Relaxed structures: I4mm BaSrTi2O6(110) [perovskite (100)] on P-43m Cu3TaSe4(100)

2 cells of BaSrTi2O6(110) on 2 of Cu3TaSe4(100), with [001] along [011]; the film is strained by +0.8% and +0.2% in the plane and −0.1% along its normal. The learned potential PET-MAD placed the film on the substrate, for up to three pairs of terminations. DFT then relaxed up to 6 Å on each side of the interface, with the rest of the substrate held and the rest of the film rigid, and the same atoms of each slab alone.

The interface (10 Ba, 24 Cu, 60 O, 32 Se, 10 Sr, 8 Ta and 20 Ti atoms), relaxed in r2SCAN+rVV10:
164
Lattice="5.6194 5.6194 0 -5.6194 5.6194 0 0 0 56" pbc="T T F"
Cu 2.8 2.812 7.26
Se 1.387 7.006 8.348
Se 1.371 1.375 8.389
Se -1.388 4.231 8.352
Se 4.24 4.24 8.387
Ta 2.807 8.429 9.685
Ta 2.806 2.809 9.835
Cu -0.005 2.867 9.786
Cu -2.756 5.614 9.782
Cu 2.743 5.622 9.784
Cu 0 8.363 9.783
Se 4.202 7.028 11.145
Se 1.407 9.823 11.148
Se 1.39 4.224 11.224
Se -1.399 7.009 11.222
Cu -2.81 2.81 12.583
Cu 2.81 2.81 12.583
Se 1.397 1.397 13.98
Se -1.397 4.222 13.98
Se 4.222 4.222 13.98
Se 1.397 7.017 13.98
Ta -2.81 2.81 15.392
Cu 0 2.81 15.392
Ta 2.81 2.81 15.392
Cu -2.81 5.619 15.392
Cu 2.81 5.619 15.392
Cu 0 8.429 15.392
Se -1.397 1.397 16.805
Se -4.222 4.222 16.805
Se 1.397 4.222 16.805
Se -1.397 7.017 16.805
Cu -2.81 2.81 18.202
Cu 2.81 2.81 18.202
Se 1.397 1.397 19.599
Se -1.397 4.222 19.599
Se 4.222 4.222 19.599
Se 1.397 7.017 19.599
Ta -2.81 2.81 21.012
Cu 0 2.81 21.012
Ta 2.81 2.81 21.012
Cu -2.81 5.619 21.012
Cu 2.81 5.619 21.012
Cu 0 8.429 21.012
Se -1.397 1.397 22.424
Se -4.222 4.222 22.424
Se 1.397 4.222 22.424
Se -1.397 7.017 22.424
Cu 2.811 2.811 23.839
Cu 2.807 8.427 23.789
Se 1.403 1.415 25.236
Se -1.391 4.224 25.162
Se 1.392 7.007 25.166
Se -1.394 9.82 25.24
Cu 0.011 2.871 26.605
Cu -2.76 5.628 26.578
Cu 2.776 5.613 26.581
Cu -0.008 8.362 26.612
Ta 2.81 8.427 26.564
Ta -2.808 8.428 26.689
Se -1.393 1.396 27.994
Se -4.22 4.235 27.977
Se 1.402 4.252 28.03
Se -1.404 6.991 28.048
Cu -2.77 2.856 29.234
O -2.737 2.939 31.054
Ba 0.11 2.892 31.095
Ba -0.022 8.512 31.097
O 2.878 2.93 31.178
O -5.446 5.699 31.159
O 0.174 5.71 31.168
Sr -2.799 5.717 31.353
Sr 2.815 5.665 31.358
Ti 0.017 0.093 33.019
O -1.323 1.491 33.015
Ti 2.829 2.892 33.043
O -1.319 4.305 33.028
Ti 0.018 5.691 33.021
O 1.491 1.511 33.086
Ti -2.8 2.896 33.111
O -4.111 4.282 33.075
O 1.486 4.29 33.107
O 4.311 4.313 33.064
O -1.317 7.105 33.051
O 1.514 7.143 33.052
O -2.678 2.895 35.02
O 0.099 0.103 35.057
Sr 0.046 2.898 35.063
Ba -2.761 5.723 35.075
O 0.1 5.728 35.058
Ba 2.859 5.696 35.075
O -2.677 8.516 35.07
Sr -0.015 8.518 35.062
Ti -0.022 0.093 37.01
O -1.28 1.479 37.01
Ti -2.831 2.903 37.011
Ti 2.788 2.903 37.011
O -4.09 4.289 37.014
O -1.267 4.309 36.999
O 1.53 4.289 37.014
Ti -0.022 5.713 37.01
O -4.076 7.118 37.026
O -1.28 7.098 37.01
O 1.543 7.118 37.026
O -1.267 9.928 36.999
O -2.7 2.915 38.983
Ba 0.041 2.901 38.982
O -5.497 5.708 38.983
Sr -2.803 5.704 38.982
O 0.123 5.708 38.983
Sr 2.817 5.704 38.982
O -2.7 8.535 38.983
Ba 0.041 8.52 38.982
O -4.077 7.118 40.941
O 1.543 7.118 40.941
Ti -0.022 0.093 40.952
O -1.28 1.479 40.956
Ti -2.832 2.903 40.951
Ti 2.788 2.903 40.951
O -4.09 4.289 40.951
O -1.267 4.308 40.968
O 1.53 4.289 40.951
Ti -0.022 5.713 40.952
O -1.28 7.098 40.956
O -1.267 9.927 40.968
O -2.687 2.898 42.925
Sr 0.007 2.895 42.923
O -5.51 5.725 42.925
Ba -2.769 5.71 42.924
O 0.109 5.725 42.925
Ba 2.85 5.71 42.924
O -2.687 8.518 42.925
Sr 0.007 8.514 42.923
Ti -0.031 0.091 44.862
O -1.266 1.485 44.874
Ti -2.842 2.9 44.862
Ti 2.777 2.9 44.862
O -4.088 4.284 44.882
O -1.265 4.317 44.867
O 1.531 4.284 44.882
Ti -0.031 5.71 44.862
O -4.079 7.13 44.892
O -1.266 7.105 44.874
O 1.54 7.13 44.892
O -1.265 9.936 44.867
O -2.695 2.904 46.848
O -2.695 8.523 46.848
Ba 0.045 2.903 46.909
O -5.493 5.708 46.85
O 0.127 5.708 46.85
Ba 0.045 8.523 46.909
Sr -2.797 5.717 46.992
Sr 2.823 5.717 46.992
Ti -0.04 0.094 48.706
Ti -2.84 2.906 48.703
Ti 2.779 2.906 48.703
Ti -0.04 5.714 48.706
O -1.247 1.456 48.811
O -4.023 4.295 48.807
O -1.244 4.343 48.817
O 1.596 4.295 48.807
O -4.025 7.129 48.806
O -1.247 7.076 48.811
O 1.594 7.129 48.806
O -1.244 9.962 48.817

The strained slab of I4mm BaSrTi2O6(110) [perovskite (100)] alone (10 Ba, 60 O, 10 Sr and 20 Ti atoms), relaxed in r2SCAN+rVV10:
100
Lattice="5.6194 5.6194 0 -5.6194 5.6194 0 0 0 30.72" pbc="T T F"
O -2.731 2.906 6.521
Ba 0.052 2.9 6.52
O 2.888 2.906 6.521
O -5.456 5.709 6.523
O 0.163 5.709 6.523
Ba 0.052 8.519 6.52
Sr -2.791 5.707 6.797
Sr 2.829 5.707 6.797
Ti 0.03 0.091 8.417
O -1.31 1.487 8.426
Ti -2.784 2.9 8.416
Ti 2.835 2.9 8.416
O -1.308 4.313 8.431
O 4.311 4.313 8.431
Ti 0.03 5.71 8.417
O -1.31 7.107 8.426
O 1.494 1.511 8.461
O -4.126 4.29 8.466
O 1.493 4.289 8.466
O 1.495 7.13 8.46
O -2.674 2.897 10.436
O -5.518 5.718 10.431
O 0.101 5.718 10.431
O -2.673 8.516 10.436
Sr 0.021 2.9 10.454
Ba -2.755 5.709 10.467
Ba 2.864 5.709 10.467
Sr 0.02 8.52 10.454
Ti -0.018 0.092 12.39
O -1.276 1.478 12.39
Ti -2.827 2.902 12.391
Ti 2.792 2.902 12.391
O -4.085 4.287 12.395
O -1.262 4.307 12.38
O 1.534 4.287 12.395
Ti -0.018 5.712 12.39
O -4.072 7.117 12.406
O -1.276 7.097 12.39
O 1.548 7.117 12.406
O -1.262 9.927 12.38
O -2.696 2.914 14.364
Ba 0.045 2.9 14.363
O -5.492 5.707 14.364
Sr -2.798 5.703 14.362
O 0.127 5.707 14.364
Sr 2.821 5.703 14.362
O -2.696 8.533 14.364
Ba 0.045 8.519 14.363
Ti -0.017 0.092 16.333
O -1.275 1.478 16.336
Ti -2.827 2.902 16.331
Ti 2.792 2.902 16.331
O -4.085 4.288 16.332
O -1.262 4.307 16.348
O 1.534 4.288 16.332
Ti -0.017 5.711 16.333
O -4.072 7.117 16.321
O -1.275 7.097 16.336
O 1.547 7.117 16.321
O -1.262 9.926 16.348
O -2.683 2.897 18.305
Sr 0.011 2.893 18.304
O -5.505 5.724 18.305
Ba -2.764 5.709 18.304
O 0.114 5.724 18.305
Ba 2.855 5.709 18.304
O -2.683 8.516 18.305
Sr 0.011 8.513 18.304
Ti -0.026 0.09 20.242
Ti -2.838 2.899 20.242
Ti 2.781 2.899 20.242
O -1.26 4.316 20.247
Ti -0.026 5.709 20.242
O -1.26 9.935 20.247
O -1.262 1.484 20.254
O -4.083 4.283 20.263
O 1.536 4.283 20.263
O -4.075 7.129 20.272
O -1.262 7.104 20.254
O 1.544 7.129 20.272
O -2.69 2.902 22.229
O -5.488 5.707 22.23
O 0.131 5.707 22.23
O -2.69 8.522 22.229
Ba 0.049 2.902 22.289
Ba 0.049 8.522 22.289
Sr -2.792 5.716 22.373
Sr 2.827 5.716 22.373
Ti -0.036 0.093 24.087
Ti -2.836 2.905 24.083
Ti 2.784 2.905 24.083
Ti -0.036 5.712 24.087
O -1.243 1.455 24.192
O -4.019 4.294 24.187
O -1.24 4.341 24.197
O 1.601 4.294 24.187
O -4.021 7.127 24.187
O -1.243 7.075 24.192
O 1.599 7.127 24.187
O -1.24 9.961 24.197

The interface (10 Ba, 24 Cu, 60 O, 32 Se, 10 Sr, 8 Ta and 20 Ti atoms), relaxed in r2SCAN+rVV10:
164
Lattice="5.6194 5.6194 0 -5.6194 5.6194 0 0 0 56" pbc="T T F"
Cu 2.8 2.812 7.353
Se -1.388 4.231 8.445
Se 1.387 7.006 8.441
Se 1.371 1.375 8.482
Se 4.24 4.24 8.48
Ta 2.807 8.429 9.778
Ta 2.806 2.809 9.928
Cu -0.005 2.867 9.879
Cu -2.756 5.614 9.875
Cu 2.743 5.622 9.877
Cu 0 8.363 9.876
Se 4.202 7.028 11.238
Se 1.407 9.823 11.241
Se 1.39 4.224 11.317
Se -1.399 7.009 11.314
Cu -2.81 2.81 12.676
Cu 2.81 2.81 12.676
Se 1.397 1.397 14.073
Se -1.397 4.222 14.073
Se 4.222 4.222 14.073
Se 1.397 7.017 14.073
Ta -2.81 2.81 15.485
Cu 0 2.81 15.485
Ta 2.81 2.81 15.485
Cu -2.81 5.619 15.485
Cu 2.81 5.619 15.485
Cu 0 8.429 15.485
Se -1.397 1.397 16.898
Se -4.222 4.222 16.898
Se 1.397 4.222 16.898
Se -1.397 7.017 16.898
Cu -2.81 2.81 18.295
Cu 2.81 2.81 18.295
Se 1.397 1.397 19.692
Se -1.397 4.222 19.692
Se 4.222 4.222 19.692
Se 1.397 7.017 19.692
Ta -2.81 2.81 21.105
Cu 0 2.81 21.105
Ta 2.81 2.81 21.105
Cu -2.81 5.619 21.105
Cu 2.81 5.619 21.105
Cu 0 8.429 21.105
Se -1.397 1.397 22.517
Se -4.222 4.222 22.517
Se 1.397 4.222 22.517
Se -1.397 7.017 22.517
Cu 2.813 2.815 23.941
Cu 2.809 8.427 23.876
Se -1.382 4.236 25.244
Se 1.413 1.418 25.346
Se 1.386 7.007 25.257
Se 4.208 4.215 25.354
Ta -2.808 2.819 26.63
Cu 0.011 2.88 26.704
Cu -2.74 5.634 26.697
Cu 2.754 5.621 26.718
Cu -0.002 8.379 26.711
Ta -2.807 8.43 26.807
Se -4.228 4.251 28.048
Se -1.387 1.407 28.061
Se 1.381 4.243 28.144
Se -1.367 6.994 28.137
Cu -2.782 2.865 29.258
O -0.078 2.792 31.023
O -0.06 5.518 31.014
O -2.857 5.581 31.018
O 2.794 5.583 31.032
O 5.531 5.569 31.04
O -0.059 8.446 31.024
Ti 1.131 4.143 31.057
Ti 4.086 6.825 31.132
Ti -1.672 6.964 31.055
O -2.841 8.355 31.052
O 2.758 8.406 31.097
Ti 1.156 9.766 31.126
Sr -1.578 4.161 32.837
Ba 1.269 1.358 32.935
Sr 4 4.094 32.882
Ba 1.252 6.949 32.898
O 1.329 4.155 32.959
O -1.486 6.96 32.958
O 4.135 6.955 32.977
O 1.317 9.792 32.973
O -0.074 2.761 34.946
Ti 1.181 4.151 34.937
O -0.074 5.547 34.94
O -2.888 5.574 34.927
O 2.73 5.574 34.929
Ti -1.622 6.95 34.937
O -2.885 8.349 34.925
O 2.728 8.346 34.927
O -0.072 8.38 34.942
Ti 3.987 6.958 34.957
Ti 1.179 9.771 34.956
O -0.072 11.165 34.953
Sr 1.212 1.333 36.891
Ba -1.564 4.149 36.891
Ba 4.056 4.149 36.891
O 1.314 4.163 36.892
O -1.482 6.956 36.892
Sr 1.212 6.952 36.891
O 4.137 6.956 36.892
O 1.314 9.783 36.892
O -0.062 2.747 38.849
O -0.062 8.366 38.849
Ti 1.183 4.151 38.86
O -0.075 5.537 38.86
O -2.871 5.556 38.876
O 2.748 5.556 38.876
Ti -1.626 6.96 38.861
Ti 3.993 6.96 38.861
O -2.884 8.346 38.865
O 2.735 8.346 38.865
Ti 1.183 9.77 38.86
O -0.075 11.156 38.86
Ba 1.246 1.339 40.833
Sr -1.598 4.142 40.832
O 1.328 4.146 40.834
Sr 4.022 4.142 40.832
O -1.495 6.973 40.834
Ba 1.246 6.958 40.833
O 4.124 6.973 40.834
O 1.328 9.765 40.834
O -0.062 2.746 42.818
Ti 1.183 4.151 42.803
O -0.075 5.537 42.806
O -2.872 5.556 42.791
O 2.748 5.556 42.791
Ti -1.627 6.961 42.801
Ti 3.993 6.961 42.801
O -2.885 8.346 42.802
O 2.735 8.346 42.802
O -0.062 8.366 42.818
Ti 1.183 9.77 42.803
O -0.075 11.156 42.806
Sr 1.213 1.343 44.734
Ba -1.559 4.149 44.729
Ba 4.06 4.149 44.729
Sr 1.213 6.962 44.734
O 1.302 4.156 44.757
O -1.462 6.954 44.752
O 4.158 6.954 44.752
O 1.302 9.775 44.757
O 2.699 2.725 46.726
O -2.917 5.567 46.733
O 2.702 5.567 46.733
O 2.699 8.345 46.726
O -0.102 2.753 46.769
Ti 1.215 4.148 46.777
O -0.105 5.541 46.776
O 5.514 5.541 46.776
Ti -1.6 6.957 46.778
Ti 4.02 6.957 46.778
O -0.102 8.372 46.769
Ti 1.215 9.768 46.777
Sr -1.602 4.144 48.392
Sr 4.017 4.144 48.392
Ba 1.246 1.339 48.673
O 1.379 4.143 48.667
O -1.531 6.966 48.67
Ba 1.246 6.959 48.673
O 4.089 6.965 48.67
O 1.379 9.762 48.667

The strained slab of I4mm BaSrTi2O6(110) [perovskite (100)] alone (10 Ba, 60 O, 10 Sr and 20 Ti atoms), relaxed in r2SCAN+rVV10:
100
Lattice="5.6194 5.6194 0 -5.6194 5.6194 0 0 0 30.72" pbc="T T F"
O -0.041 2.789 6.534
O -0.042 5.523 6.538
O -2.82 5.575 6.542
O 2.8 5.575 6.542
O -2.82 8.36 6.538
O -0.041 8.409 6.534
O 2.8 8.36 6.538
O -0.042 11.142 6.538
Ti 1.167 4.156 6.633
Ti -1.633 6.968 6.635
Ti 3.987 6.968 6.635
Ti 1.167 9.776 6.633
Sr -1.586 4.158 8.337
Sr 4.033 4.158 8.337
Ba 1.256 1.347 8.424
Ba 1.256 6.966 8.424
O 1.338 4.154 8.485
O -1.49 6.971 8.487
O 4.129 6.971 8.487
O 1.338 9.774 8.485
O 2.731 2.731 10.459
O -0.068 2.763 10.471
Ti 1.178 4.156 10.474
O -0.07 5.548 10.463
O -2.885 5.58 10.451
O 2.734 5.58 10.451
Ti -1.634 6.965 10.474
Ti 3.986 6.965 10.474
O -0.068 8.383 10.471
O 2.731 8.351 10.459
Ti 1.178 9.775 10.474
O -0.07 11.167 10.463
Sr 1.213 1.339 12.414
Ba -1.562 4.155 12.414
O 1.316 4.17 12.415
Ba 4.057 4.155 12.414
O -1.481 6.962 12.415
Sr 1.213 6.959 12.414
O 4.139 6.962 12.415
O 1.316 9.789 12.415
O -0.06 2.753 14.373
Ti 1.184 4.157 14.383
O -0.074 5.543 14.383
O -2.87 5.562 14.399
O 2.749 5.562 14.399
Ti -1.625 6.967 14.384
Ti 3.994 6.967 14.384
O -2.883 8.353 14.388
O -0.06 8.373 14.373
O 2.736 8.353 14.388
Ti 1.184 9.777 14.383
O -0.074 11.163 14.383
Ba 1.247 1.346 16.356
Sr -1.596 4.149 16.356
Sr 4.023 4.149 16.356
O 1.329 4.153 16.357
O -1.494 6.979 16.357
Ba 1.247 6.965 16.356
O 4.125 6.979 16.357
O 1.329 9.772 16.357
O -0.06 2.753 18.341
Ti 1.185 4.157 18.326
O -0.073 5.543 18.329
O -2.87 5.563 18.314
O 2.749 5.563 18.314
Ti -1.625 6.967 18.325
Ti 3.994 6.967 18.325
O -2.883 8.353 18.325
O -0.06 8.372 18.341
O 2.736 8.353 18.325
Ti 1.185 9.777 18.326
O -0.073 11.162 18.329
Sr 1.214 1.35 20.257
Ba -1.558 4.156 20.253
O 1.303 4.162 20.28
Ba 4.061 4.156 20.253
O -1.46 6.96 20.275
Sr 1.214 6.969 20.257
O 4.159 6.96 20.275
O 1.303 9.782 20.28
O 2.7 2.732 22.249
O 2.7 8.351 22.249
O -0.1 2.759 22.292
Ti 1.217 4.155 22.3
O -0.104 5.548 22.299
O 5.516 5.548 22.299
O -2.916 5.574 22.256
O 2.704 5.574 22.256
Ti -1.598 6.963 22.301
Ti 4.021 6.963 22.301
O -0.1 8.379 22.292
Ti 1.217 9.774 22.3
Sr -1.601 4.151 23.915
Sr 4.019 4.151 23.915
Ba 1.247 1.346 24.197
O 1.38 4.149 24.19
O -1.529 6.972 24.193
Ba 1.247 6.965 24.197
O 4.09 6.972 24.193
O 1.38 9.769 24.19
